Relaxed structures from a DFT study of one impact of a neutral 5 eV O atom on bare monoclinic HfO2(-111); incident along the normal, on a line that passes 0.80 Å from O 1.2 Å below the top and 1.59 Å from Hf 1.2 Å below the top

They can include metastable forms, forms that only their symmetry keeps from distorting, and reference structures, such as a clean host or a free molecule. Many lattices were held, and may come from another functional. Learned potentials proposed many of the starting structures, and made any amorphous part.

A slab after an impact (48 Hf and 97 O atoms), relaxed in r2SCAN with the first 27 atoms held:
145
Lattice="11.8704 0 0 -4.9449 11.0328 0 0 0 26" pbc="T T F"
O 7.925 3.174 2
O 2.319 6.852 2
O -3.286 10.529 2
O 10.59 0.416 2.448
O 4.985 4.093 2.448
O -0.62 7.771 2.448
O 4.385 0.5 2.553
O -1.22 4.177 2.553
O 5.045 7.855 2.553
O 8.164 0.628 2.949
Hf 9.442 2.306 2.904
O 2.559 4.306 2.949
Hf 3.837 5.984 2.904
O -3.046 7.983 2.949
Hf -1.768 9.662 2.904
O 1.771 1.988 3.136
O 8.036 5.665 3.136
O 2.431 9.343 3.136
Hf 3.791 2.556 3.16
Hf -1.815 6.234 3.16
Hf 4.451 9.911 3.16
Hf 6.25 0.095 3.445
Hf 0.579 0.316 3.425
Hf 0.645 3.773 3.445
Hf 6.844 3.994 3.425
Hf 6.911 7.45 3.445
Hf 1.239 7.671 3.425
O 5.831 2.098 3.947
O 0.224 5.776 3.948
O 6.492 9.452 3.948
O -0.575 2.203 4.154
O 5.69 5.881 4.155
O 0.086 9.558 4.154
O 8.521 3.061 4.499
O 2.916 6.739 4.498
O -2.69 10.414 4.499
O 3.73 2.904 5.128
O -1.877 6.581 5.13
O 4.391 10.257 5.128
O 6.643 0.16 5.505
O 1.036 3.838 5.506
O 7.303 7.513 5.506
O 0.236 0.269 5.74
O 6.503 3.949 5.74
O 0.897 7.626 5.74
Hf 5.482 2.023 6.06
Hf -0.126 5.703 6.064
Hf 6.146 9.377 6.061
O 4.217 0.412 6.219
O -1.39 4.09 6.225
O 4.877 7.767 6.224
Hf -0.276 2.248 6.284
Hf 5.992 5.924 6.284
Hf 0.385 9.602 6.282
Hf 8.532 3.493 6.494
Hf 2.929 7.169 6.49
Hf -2.678 10.846 6.493
O 9.659 1.671 6.591
O 4.054 5.349 6.594
O -1.551 9.027 6.591
Hf 8.392 0.094 6.766
Hf 2.785 3.771 6.767
Hf -2.818 7.449 6.772
O 1.788 1.82 7.071
O 8.054 5.498 7.08
O 2.45 9.175 7.07
O 7.232 1.921 7.285
O 1.629 5.6 7.284
O -3.975 9.277 7.287
O 4.466 2.84 7.631
O -1.141 6.523 7.635
O 5.129 10.196 7.631
O -0.235 2.669 8.324
O 6.034 6.351 8.325
O 0.431 10.032 8.322
O 8.867 3.586 8.688
O 3.262 7.265 8.682
O -2.339 10.945 8.686
O 8.055 0.016 8.901
O 2.444 3.688 8.903
O -3.163 7.373 8.912
Hf 1.448 1.74 9.193
Hf 7.716 5.418 9.207
Hf 2.108 9.094 9.19
O 0.183 0.161 9.357
O 6.445 3.841 9.356
O 0.841 7.518 9.354
Hf 7.571 2.018 9.478
Hf 1.96 5.697 9.476
Hf -3.63 9.377 9.493
Hf 4.512 3.268 9.668
O 0.019 5.099 9.745
Hf -1.099 6.95 9.684
Hf 5.176 10.624 9.666
O 5.628 1.423 9.752
O 6.289 8.776 9.754
Hf -1.248 3.495 9.891
Hf 5.017 7.165 9.878
Hf -0.585 10.835 9.89
O 9.608 1.567 10.218
O 3.99 5.243 10.208
O -1.588 8.929 10.21
O 3.206 1.668 10.445
O 9.465 5.352 10.443
O 3.866 9.029 10.434
O 0.501 2.601 10.826
O 6.737 6.272 10.842
O 1.174 9.962 10.828
O 7.589 2.462 11.472
O 1.97 6.133 11.474
O -3.604 9.833 11.474
O 4.814 3.32 11.792
O -0.778 6.991 11.789
O 5.483 10.67 11.794
O 10.28 3.414 12.01
O 4.638 7.075 12
O -0.922 10.758 12.018
Hf 9.278 1.529 12.532
Hf 3.602 1.742 12.494
Hf 3.618 5.184 12.532
Hf -1.99 5.407 12.528
O -3.255 7.279 12.546
Hf 4.248 9.102 12.487
Hf -1.885 8.918 12.613
Hf 0.448 2.951 12.791
O 2.466 3.513 12.81
Hf 6.568 6.604 12.812
Hf 1.133 10.321 12.792
O 3.142 10.89 12.814
O 1.687 1.204 13.011
O 7.907 4.93 12.994
O 2.357 8.56 13.005
Hf 6.669 3.218 13.072
Hf 1.043 6.888 13.08
Hf -4.546 10.58 13.057
O 5.461 1.347 13.405
O -0.107 4.989 13.392
O 6.092 8.662 13.402
O 11.125 1.418 13.531
O 5.456 5.076 13.566
O -0.035 8.802 13.564
O -2.498 7.067 13.801
O 8.192 2.352 13.965
O 2.56 6.008 13.974
O -3.043 9.713 13.983
